Relaxed structures from a DFT study of Nb at the coincidence interface of Mo(110) with Ta-terminated WC-type TaN(0001)

They can include metastable forms and reference structures, such as a clean host or a free molecule. Learned potentials proposed many of the starting structures, and made any amorphous part.

A slab (Mo89N42NbTa56), relaxed in r2SCAN with the first 43 atoms held:
188
Lattice="0 7.7175 0 -13.6428 0 0 0 0 35.09" pbc="T T F"
N -2.921 0.584 13.675
N -5.828 1.098 13.682
N -8.746 1.564 13.696
N -11.68 2.104 13.707
N -0.978 2.755 13.675
N -3.889 3.339 13.678
N -6.8 3.826 13.684
N -9.723 4.302 13.704
N -12.662 4.89 13.697
N -1.952 5.534 13.675
N -4.857 6.083 13.681
N -7.773 6.551 13.688
N -10.701 7.053 13.709
N 0 7.683 13.682
Ta -1.297 1.133 15.141
Ta -12.984 3.204 15.148
Ta -2.275 3.939 15.149
Ta -0.32 6.031 15.143
Ta -11.999 0.39 15.154
Ta -4.219 1.757 15.163
Ta -7.124 2.152 15.162
Ta -10.029 2.562 15.171
Ta -5.192 4.478 15.163
Ta -8.088 4.849 15.164
Ta -11.01 5.319 15.166
Ta -3.247 6.723 15.158
Ta -6.16 7.177 15.162
Ta -9.056 7.554 15.168
Mo -5.319 0.777 17.499
Mo -13.533 0.854 17.535
Mo -8.064 0.914 17.482
Mo -10.793 0.975 17.549
Mo -6.231 3.389 17.485
Mo -0.805 3.413 17.541
Mo -8.98 3.528 17.492
Mo -4.416 5.9 17.528
Mo -7.147 6.01 17.481
Mo -9.89 6.125 17.516
Mo -2.626 0.784 17.587
Mo -3.522 3.332 17.566
Mo -11.696 3.512 17.573
Mo -12.614 6.034 17.56
Mo -1.721 5.962 17.573
Ta -12.003 0.514 6.506
Ta -1.284 1.071 6.501
Ta -4.21 1.624 6.5
Ta -7.134 2.17 6.504
Ta -10.056 2.718 6.508
Ta -12.978 3.272 6.504
Ta -2.26 3.829 6.5
Ta -5.185 4.379 6.501
Ta -8.108 4.925 6.506
Ta -11.03 5.474 6.507
Ta -0.309 6.03 6.502
Ta -3.235 6.586 6.5
Ta -6.16 7.134 6.503
Ta -9.082 7.68 6.507
N -2.911 0.523 7.968
N -5.835 1.071 7.97
N -8.758 1.614 7.976
N -11.68 2.165 7.975
N -0.961 2.725 7.97
N -3.886 3.28 7.968
N -6.809 3.824 7.972
N -9.732 4.368 7.976
N -12.655 4.924 7.973
N -1.936 5.484 7.968
N -4.86 6.035 7.969
N -7.784 6.577 7.974
N -10.706 7.125 7.976
N -13.629 7.683 7.971
Ta -12.007 0.506 9.383
Ta -1.288 1.07 9.376
Ta -4.213 1.625 9.376
Ta -7.136 2.166 9.381
Ta -10.059 2.708 9.385
Ta -12.982 3.266 9.381
Ta -2.263 3.829 9.376
Ta -5.187 4.379 9.378
Ta -8.111 4.918 9.383
Ta -11.033 5.465 9.385
Ta -0.314 6.027 9.378
Ta -3.238 6.587 9.376
Ta -6.162 7.132 9.379
Ta -9.085 7.671 9.384
N -2.913 0.534 10.818
N -5.835 1.074 10.823
N -8.758 1.602 10.831
N -11.682 2.153 10.831
N -0.964 2.729 10.821
N -3.887 3.29 10.819
N -6.809 3.822 10.825
N -9.733 4.354 10.833
N -12.657 4.916 10.827
N -1.939 5.491 10.819
N -4.861 6.042 10.821
N -7.783 6.57 10.828
N -10.707 7.11 10.833
N -13.632 7.681 10.823
Ta -12.009 0.488 12.272
Ta -1.292 1.083 12.262
Ta -4.215 1.648 12.265
Ta -7.134 2.166 12.27
Ta -10.059 2.683 12.277
Ta -12.984 3.258 12.269
Ta -2.267 3.85 12.262
Ta -5.187 4.398 12.267
Ta -8.109 4.907 12.272
Ta -11.034 5.44 12.276
Ta -0.317 6.03 12.265
Ta -3.241 6.611 12.263
Ta -6.16 7.142 12.268
Ta -9.084 7.651 12.275
Mo -4.437 2.125 19.746
Mo -9.879 2.173 19.735
Mo -7.157 2.153 19.707
Mo -10.792 4.747 19.747
Mo -8.064 4.736 19.711
Mo -5.344 4.705 19.729
Mo -8.971 7.315 19.721
Mo -6.252 7.286 19.715
Mo -1.697 2.13 19.783
Mo -12.622 2.165 19.779
Mo -13.529 4.725 19.797
Mo -2.609 4.696 19.769
Mo -11.709 7.318 19.761
Mo -3.524 7.267 19.759
Mo -0.791 7.285 19.797
Mo -13.526 0.864 21.989
Mo -10.794 0.872 21.974
Mo -8.071 0.866 21.958
Mo -5.348 0.854 21.963
Mo -2.623 0.858 21.989
Mo -11.699 3.44 21.986
Mo -8.975 3.442 21.959
Mo -6.255 3.429 21.954
Mo -3.53 3.425 21.981
Mo -0.798 3.435 21.994
Mo -12.612 6.01 21.987
Mo -9.885 6.017 21.965
Mo -7.162 6.007 21.952
Mo -4.439 5.996 21.971
Mo -1.711 6.006 21.993
Mo -12.621 2.146 24.213
Mo -9.886 2.149 24.204
Mo -1.706 2.147 24.217
Mo -7.157 2.152 24.198
Mo -4.437 2.152 24.207
Mo -13.529 4.717 24.216
Mo -10.801 4.713 24.198
Mo -8.061 4.718 24.193
Mo -5.343 4.722 24.199
Mo -2.617 4.722 24.216
Mo -11.714 7.298 24.207
Mo -8.971 7.303 24.189
Mo -6.253 7.298 24.201
Mo -3.527 7.293 24.212
Mo -0.798 7.294 24.213
Mo -8.067 0.875 26.448
Mo -5.345 0.866 26.446
Mo -8.97 3.419 26.447
Mo -6.25 3.437 26.445
Mo -3.529 3.436 26.45
Nb -9.887 6.006 26.441
Mo -7.144 6.007 26.444
Mo -4.443 6.007 26.45
Mo -13.533 0.857 26.457
Mo -10.804 0.875 26.452
Mo -2.62 0.859 26.452
Mo -11.709 3.42 26.457
Mo -0.798 3.428 26.455
Mo -12.635 6.005 26.456
Mo -1.704 6.005 26.456
Mo -12.627 2.139 28.587
Mo -9.887 2.143 28.587
Mo -1.705 2.145 28.578
Mo -7.154 2.152 28.583
Mo -4.438 2.157 28.576
Mo -13.529 4.712 28.582
Mo -10.807 4.696 28.599
Mo -8.062 4.715 28.583
Mo -5.341 4.725 28.583
Mo -2.617 4.726 28.576
Mo -11.717 7.29 28.586
Mo -8.968 7.308 28.598
Mo -6.255 7.301 28.578
Mo -3.526 7.295 28.576
Mo -0.802 7.292 28.586

A slab (Mo90N42NbTa56, net moment 0.2 μB), relaxed in r2SCAN with the first 43 atoms held:
189
Lattice="0 7.7175 0 -13.6428 0 0 0 0 35.09" pbc="T T F"
N -2.921 0.584 13.675
N -5.828 1.098 13.682
N -8.746 1.564 13.696
N -11.68 2.104 13.707
N -0.978 2.755 13.675
N -3.889 3.339 13.678
N -6.8 3.826 13.684
N -9.723 4.302 13.704
N -12.662 4.89 13.697
N -1.952 5.534 13.675
N -4.857 6.083 13.681
N -7.773 6.551 13.688
N -10.701 7.053 13.709
N 0 7.683 13.682
Ta -1.297 1.133 15.141
Ta -12.984 3.204 15.148
Ta -2.275 3.939 15.149
Ta -0.32 6.031 15.143
Ta -11.999 0.39 15.154
Ta -4.219 1.757 15.163
Ta -7.124 2.152 15.162
Ta -10.029 2.562 15.171
Ta -5.192 4.478 15.163
Ta -8.088 4.849 15.164
Ta -11.01 5.319 15.166
Ta -3.247 6.723 15.158
Ta -6.16 7.177 15.162
Ta -9.056 7.554 15.168
Mo -5.319 0.777 17.499
Mo -13.533 0.854 17.535
Mo -8.064 0.914 17.482
Mo -10.793 0.975 17.549
Mo -6.231 3.389 17.485
Mo -0.805 3.413 17.541
Mo -8.98 3.528 17.492
Mo -4.416 5.9 17.528
Mo -7.147 6.01 17.481
Mo -9.89 6.125 17.516
Mo -2.626 0.784 17.587
Mo -3.522 3.332 17.566
Mo -11.696 3.512 17.573
Mo -12.614 6.034 17.56
Mo -1.721 5.962 17.573
Nb -2.614 2.114 4.452
Ta -12.001 0.509 6.501
Ta -1.262 1.045 6.526
Ta -4.252 1.609 6.528
Ta -7.139 2.174 6.5
Ta -10.058 2.721 6.504
Ta -12.964 3.275 6.483
Ta -2.259 3.85 6.518
Ta -5.19 4.389 6.482
Ta -8.102 4.929 6.503
Ta -11.028 5.468 6.505
Ta -0.31 6.025 6.498
Ta -3.237 6.579 6.471
Ta -6.164 7.126 6.5
Ta -9.086 7.68 6.503
N -2.915 0.516 7.961
N -5.864 1.063 7.978
N -8.76 1.615 7.97
N -11.675 2.166 7.967
N -0.954 2.726 7.965
N -3.891 3.284 7.966
N -6.814 3.827 7.963
N -9.733 4.369 7.973
N -12.651 4.92 7.964
N -1.932 5.503 7.967
N -4.866 6.032 7.955
N -7.785 6.576 7.971
N -10.704 7.126 7.971
N -13.604 7.664 7.977
Ta -12.003 0.505 9.384
Ta -1.286 1.07 9.383
Ta -4.215 1.626 9.384
Ta -7.14 2.167 9.382
Ta -10.059 2.708 9.385
Ta -12.98 3.265 9.377
Ta -2.263 3.83 9.381
Ta -5.188 4.379 9.375
Ta -8.112 4.918 9.383
Ta -11.031 5.464 9.385
Ta -0.311 6.025 9.38
Ta -3.239 6.588 9.372
Ta -6.165 7.13 9.381
Ta -9.085 7.671 9.384
N -2.914 0.533 10.817
N -5.837 1.074 10.823
N -8.758 1.602 10.831
N -11.682 2.154 10.83
N -0.963 2.729 10.82
N -3.888 3.291 10.819
N -6.809 3.823 10.824
N -9.733 4.355 10.833
N -12.657 4.915 10.826
N -1.94 5.493 10.818
N -4.861 6.042 10.819
N -7.783 6.57 10.828
N -10.707 7.11 10.832
N -13.63 7.68 10.823
Ta -12.008 0.488 12.272
Ta -1.292 1.083 12.262
Ta -4.215 1.648 12.265
Ta -7.134 2.166 12.27
Ta -10.059 2.683 12.277
Ta -12.984 3.258 12.269
Ta -2.267 3.85 12.262
Ta -5.188 4.398 12.266
Ta -8.109 4.907 12.272
Ta -11.034 5.44 12.276
Ta -0.317 6.03 12.266
Ta -3.241 6.611 12.263
Ta -6.161 7.141 12.268
Ta -9.083 7.651 12.275
Mo -4.435 2.128 19.746
Mo -9.878 2.176 19.734
Mo -7.156 2.155 19.709
Mo -10.791 4.75 19.747
Mo -8.063 4.738 19.711
Mo -5.343 4.707 19.73
Mo -8.97 7.318 19.721
Mo -6.25 7.289 19.715
Mo -1.695 2.132 19.784
Mo -12.62 2.168 19.781
Mo -13.528 4.728 19.797
Mo -2.607 4.698 19.769
Mo -11.707 7.32 19.761
Mo -3.522 7.27 19.759
Mo -0.788 7.288 19.798
Mo -13.521 0.867 21.991
Mo -10.789 0.875 21.974
Mo -8.068 0.871 21.955
Mo -5.346 0.859 21.962
Mo -2.619 0.862 21.989
Mo -11.696 3.444 21.983
Mo -8.974 3.448 21.959
Mo -6.254 3.435 21.956
Mo -3.528 3.43 21.981
Mo -0.794 3.439 21.993
Mo -12.606 6.013 21.989
Mo -9.882 6.022 21.966
Mo -7.161 6.012 21.954
Mo -4.437 6.001 21.971
Mo -1.708 6.01 21.993
Mo -12.611 2.155 24.213
Mo -9.881 2.156 24.203
Mo -7.157 2.157 24.198
Mo -4.433 2.157 24.204
Mo -1.701 2.155 24.215
Mo -13.522 4.727 24.214
Mo -10.791 4.728 24.208
Mo -8.064 4.729 24.198
Mo -5.342 4.73 24.201
Mo -2.612 4.728 24.213
Mo -11.701 7.3 24.212
Mo -8.972 7.301 24.199
Mo -6.25 7.302 24.199
Mo -3.523 7.301 24.209
Mo -0.789 7.3 24.215
Mo -10.79 0.869 26.447
Mo -8.065 0.87 26.441
Mo -5.341 0.868 26.443
Mo -2.614 0.869 26.449
Mo -11.7 3.441 26.45
Mo -8.973 3.442 26.442
Mo -6.25 3.441 26.441
Mo -3.524 3.442 26.447
Mo -9.881 6.014 26.445
Mo -7.157 6.014 26.44
Mo -4.433 6.014 26.445
Mo -13.522 0.869 26.453
Mo -0.791 3.441 26.452
Mo -12.611 6.014 26.452
Mo -1.703 6.014 26.451
Mo -12.613 2.154 28.574
Mo -9.881 2.152 28.573
Mo -7.156 2.156 28.57
Mo -4.43 2.161 28.573
Mo -1.7 2.16 28.575
Mo -13.523 4.728 28.575
Mo -10.791 4.724 28.573
Mo -8.064 4.727 28.57
Mo -5.339 4.733 28.571
Mo -2.61 4.734 28.575
Mo -11.701 7.298 28.573
Mo -8.972 7.298 28.571
Mo -6.248 7.304 28.57
Mo -3.52 7.306 28.574
Mo -0.79 7.303 28.575
